Relaxed structures: I4/mmm Gd2BiO2(001) on Fm-3m TaN(100)

5 cells of Gd2BiO2(001) on 8 of TaN(100), with [120] along [001]; the film is strained by +1.1% and +1.1% in the plane and −0.5% along its normal. The learned potential PET-MAD placed the film on the substrate, for up to three pairs of terminations. DFT then relaxed up to 6 Å on each side of the interface, with the rest of the substrate held and the rest of the film rigid, and the same atoms of each slab alone.

The interface (10 Bi, 20 Gd, 48 N, 20 O and 48 Ta atoms), relaxed in r2SCAN+rVV10:
146
Lattice="6.2063 6.2063 0 -6.2063 6.2063 0 0 0 38.4" pbc="T T F"
N -0.277 3.003 6.664
N 2.826 3.003 6.664
N -3.381 6.106 6.664
N -0.277 6.106 6.664
N 2.826 6.106 6.664
N 5.929 6.106 6.664
N -0.277 9.209 6.664
N 2.826 9.209 6.664
Ta 1.272 1.448 7.025
Ta -1.831 4.551 7.025
Ta 1.272 4.551 7.025
Ta 4.376 4.551 7.025
Ta -1.831 7.654 7.025
Ta 1.272 7.654 7.025
Ta 4.376 7.654 7.025
Ta 1.272 10.757 7.025
Ta -0.238 3.025 8.95
Ta 2.865 3.025 8.95
Ta -3.341 6.128 8.95
Ta -0.238 6.128 8.95
Ta 2.865 6.128 8.95
Ta 5.969 6.128 8.95
Ta -0.238 9.231 8.95
Ta 2.865 9.231 8.95
N 1.314 1.476 9.201
N -1.789 4.58 9.201
N 1.314 4.58 9.201
N 4.418 4.579 9.201
N -1.789 7.683 9.201
N 1.314 7.683 9.201
N 4.418 7.683 9.201
N 1.314 10.786 9.201
N -0.301 3.011 11.205
N 2.802 3.011 11.205
N -3.404 6.114 11.205
N -0.301 6.114 11.205
N 2.802 6.114 11.205
N 5.905 6.114 11.205
N -0.301 9.217 11.205
N 2.802 9.217 11.205
Ta 1.259 1.462 11.416
Ta -1.844 4.565 11.416
Ta 1.259 4.565 11.416
Ta 4.362 4.565 11.416
Ta -1.844 7.668 11.416
Ta 1.259 7.668 11.416
Ta 4.362 7.668 11.416
Ta 1.259 10.771 11.416
Ta 0.01 3.051 13.377
Ta -6.19 6.195 13.373
Ta -3.095 6.179 13.374
Ta 0.034 6.205 13.368
Ta 3.096 6.152 13.372
Ta -3.079 9.285 13.372
Ta 0.01 9.283 13.372
Ta 3.11 9.3 13.375
N -1.539 4.63 13.648
N 1.54 4.604 13.673
N -4.642 7.725 13.697
N -1.549 7.729 13.683
N 1.551 7.744 13.695
N 4.623 7.715 13.657
N -1.552 10.835 13.694
N 1.534 10.842 13.689
N -0.053 3.003 15.62
N 3.048 9.301 15.617
N 3.021 6.125 15.673
N -3.141 6.174 15.653
N -0.002 6.194 15.654
N 6.155 6.17 15.673
N -3.118 9.275 15.711
N -0.075 9.272 15.711
Ta -1.576 4.637 15.82
Ta 4.594 7.683 15.838
Ta 1.493 4.6 15.862
Ta 4.612 4.619 15.908
Ta -4.669 7.726 15.889
Ta -1.613 7.716 15.892
Ta 1.524 7.727 15.877
Ta 1.481 10.807 15.878
Ta -2.975 3.004 17.717
Ta -0.022 3.205 17.725
Ta -3.187 6.031 17.777
Ta -0.119 6.127 17.773
Ta -6.107 6.199 17.807
Ta 3.171 6.275 17.805
Ta 0.107 9.202 17.848
Ta 2.964 3.106 17.852
N -1.649 7.701 18.182
N -1.526 10.822 18.167
N -1.46 1.545 18.261
N 1.511 1.553 18.324
N -1.6 4.609 18.304
N 1.517 4.715 18.274
N 1.57 7.682 18.303
N 1.582 10.731 18.345
Gd 1.356 5.99 20.634
Gd -2.365 7.305 20.628
Gd -1.197 10.935 20.641
Gd 0.097 2.192 20.661
Gd 2.485 9.768 20.686
O -1.795 2.889 21.632
O 0.698 4.113 21.644
O -0.53 6.616 21.647
O -3.031 5.403 21.654
O 3.182 5.38 21.7
O 5.665 6.591 21.697
O -4.253 7.855 21.71
O 1.936 7.867 21.698
O -1.786 9.106 21.733
O 0.67 10.343 21.735
Gd -1.162 4.745 22.804
Gd 2.538 3.515 22.876
Gd -4.876 6.002 22.882
Gd 3.8 7.257 22.855
Gd 0.08 8.46 22.886
Bi 0.077 2.274 24.996
Bi 1.318 5.998 24.996
Bi -2.406 7.239 24.996
Bi 2.559 9.721 24.996
Bi -1.165 10.963 24.996
Gd 2.549 3.518 27.185
Gd -1.175 4.759 27.185
Gd -4.899 6 27.185
Gd 3.79 7.242 27.185
Gd 0.066 8.483 27.185
O -1.793 2.898 28.248
O 3.172 5.38 28.248
O -0.552 6.622 28.248
O -4.276 7.863 28.248
O 0.689 10.345 28.248
O 0.688 4.138 28.25
O -3.036 5.379 28.25
O 5.653 6.621 28.25
O 1.929 7.862 28.25
O -1.794 9.103 28.25
Gd 0.066 2.276 29.331
Gd 1.308 6 29.331
Gd -2.416 7.242 29.331
Gd 2.549 9.724 29.331
Gd -1.175 10.965 29.331
Bi 2.54 3.52 31.79
Bi -1.183 4.761 31.79
Bi -4.907 6.003 31.79
Bi 3.782 7.244 31.79
Bi 0.058 8.485 31.79

The strained slab of I4/mmm Gd2BiO2(001) alone (10 Bi, 20 Gd and 20 O atoms), relaxed in r2SCAN+rVV10:
50
Lattice="6.2063 6.2063 0 -6.2063 6.2063 0 0 0 24" pbc="T T F"
Gd 0.086 2.244 6.415
Gd 1.327 5.968 6.415
Gd -2.397 7.209 6.415
Gd 2.568 9.692 6.415
Gd -1.155 10.933 6.415
O -1.776 2.865 7.398
O 0.706 4.106 7.398
O -3.017 5.347 7.398
O 3.189 5.347 7.398
O -0.535 6.588 7.398
O 5.671 6.588 7.398
O -4.259 7.83 7.398
O 1.948 7.83 7.398
O -1.776 9.071 7.398
O 0.706 10.312 7.398
Gd 2.568 3.485 8.624
Gd -1.156 4.727 8.624
Gd -4.879 5.968 8.624
Gd 3.81 7.209 8.624
Gd 0.086 8.45 8.624
Bi 0.086 2.243 10.688
Bi 1.327 5.967 10.688
Bi -2.397 7.208 10.688
Bi 2.568 9.691 10.688
Bi -1.156 10.932 10.688
Gd 2.558 3.487 12.877
Gd -1.166 4.729 12.877
Gd -4.89 5.97 12.877
Gd 3.799 7.211 12.877
Gd 0.075 8.452 12.877
O -1.784 2.867 13.941
O 0.697 4.107 13.942
O -3.027 5.349 13.942
O 3.181 5.35 13.941
O -0.543 6.591 13.941
O 5.662 6.59 13.942
O -4.267 7.832 13.941
O 1.938 7.831 13.942
O -1.785 9.072 13.942
O 0.698 10.315 13.941
Gd 0.075 2.246 15.023
Gd 1.316 5.969 15.023
Gd -2.407 7.211 15.023
Gd 2.558 9.693 15.023
Gd -1.166 10.934 15.023
Bi 2.549 3.489 17.482
Bi -1.174 4.731 17.482
Bi -4.898 5.972 17.482
Bi 3.791 7.213 17.482
Bi 0.067 8.455 17.482

The strained slab of I4/mmm Gd2BiO2(001) alone (10 Bi, 20 Gd and 20 O atoms), relaxed in r2SCAN+rVV10:
50
Lattice="6.2063 6.2063 0 -6.2063 6.2063 0 0 0 25.6" pbc="T T F"
Bi -0.853 1.203 7.246
Bi -2.71 9.027 7.179
Bi 0.589 3.941 7.258
Bi -3.126 5.99 7.418
Bi 2.391 8.107 7.375
Gd 3.027 5.718 9.711
Gd -0.734 6.909 9.7
Gd 0.659 10.714 9.673
Gd -1.911 3.216 9.814
Gd 1.79 1.972 9.855
O 4.94 5.089 10.737
O -0.048 8.822 10.716
O 1.166 6.313 10.804
O -3.788 3.857 10.882
O 2.438 3.864 10.893
O -1.285 5.105 10.886
O -5.028 6.289 10.909
O 3.652 7.541 10.901
O -2.511 7.564 10.911
O -0.074 2.594 10.956
Gd 1.764 8.178 11.916
Gd -1.867 9.458 11.91
Gd 0.576 4.484 11.991
Gd -3.148 5.704 12.005
Gd 5.506 6.905 11.983
Bi 1.797 1.983 14.157
Bi -1.927 3.224 14.157
Bi 3.038 5.707 14.157
Bi -0.685 6.948 14.157
Bi 0.556 10.672 14.157
Gd -0.689 0.747 16.186
Gd 0.552 4.471 16.186
Gd -3.172 5.712 16.186
Gd 1.793 8.195 16.186
Gd -1.931 9.436 16.186
O -0.066 2.61 17.405
O 2.417 3.849 17.403
O -3.79 3.852 17.405
O -1.307 5.091 17.403
O 4.899 5.093 17.405
O -5.031 6.332 17.403
O 1.175 6.334 17.405
O -2.549 7.575 17.405
O 3.658 7.573 17.403
O -0.066 8.814 17.403
Gd 1.795 1.99 18.324
Gd -1.928 3.231 18.324
Gd 3.037 5.713 18.324
Gd -0.687 6.955 18.324
Gd 0.554 10.678 18.324
